Relaxed crystal structures

YSc2Te4 (C2/m), relaxed in r2SCAN+rVV10:
{"group": "C2/m", "cell": {"a": 15.739, "b": 4.182, "c": 7.232, "beta": 116.53}, "sites": [["Y", "2a", 0, 0, 0], ["Sc", "4i", 0.2538, 0, 0.2726], ["Te", "4i", 0.1247, 0, 0.464], ["Te", "4i", 0.3639, 0, 0.0289]]}

SrLa3Te4 (Cmmm), relaxed in PBEsol:
{"group": "Cmmm", "cell": {"a": 9.115, "b": 12.857, "c": 4.53}, "sites": [["Sr", "2a", 0, 0, 0], ["La", "2b", 0.5, 0, 0], ["La", "4f", 0.25, 0.25, 0.5], ["Te", "4h", 0.2516, 0, 0.5], ["Te", "4i", 0, 0.2506, 0]]}

Sr2Y3Te6 (C2/m), relaxed in r2SCAN+rVV10:
{"group": "C2/m", "cell": {"a": 7.628, "b": 13.218, "c": 7.985, "beta": 108.67}, "sites": [["Sr", "4g", 0, 0.1661, 0], ["Y", "2c", 0, 0, 0.5], ["Y", "4h", 0, 0.3316, 0.5], ["Te", "4i", 0.261, 0, 0.2684], ["Te", "8j", 0.2473, 0.1641, 0.7334]]}

Sr2Y3Te6 (C2/m), relaxed in r2SCAN+rVV10:
{"group": "C2/m", "cell": {"a": 7.859, "b": 13.235, "c": 7.652, "beta": 109.86}, "sites": [["Y", "4g", 0, 0.1718, 0], ["Y", "2c", 0, 0, 0.5], ["Sr", "4h", 0, 0.3349, 0.5], ["Te", "4i", 0.2265, 0, 0.2396], ["Te", "8j", 0.25, 0.1596, 0.7661]]}

Y5GaTe4 (I4/m), relaxed in r2SCAN+rVV10:
{"group": "I4/m", "cell": {"a": 9.676, "c": 6.088}, "sites": [["Y", "2a", 0, 0, 0], ["Y", "8h", 0.2228, 0.4042, 0], ["Ga", "2b", 0, 0, 0.5], ["Te", "8h", 0.0923, 0.695, 0]]}

SrLa3Te4 (R-3m), relaxed in r2SCAN+rVV10:
{"group": "R-3m", "cell": {"a": 4.596, "c": 45.161}, "sites": [["Sr", "3a", 0, 0, 0], ["La", "3b", 0, 0, 0.5], ["La", "6c", 0, 0, 0.2473], ["Te", "6c", 0, 0, 0.3765], ["Te", "6c", 0, 0, 0.1258]]}
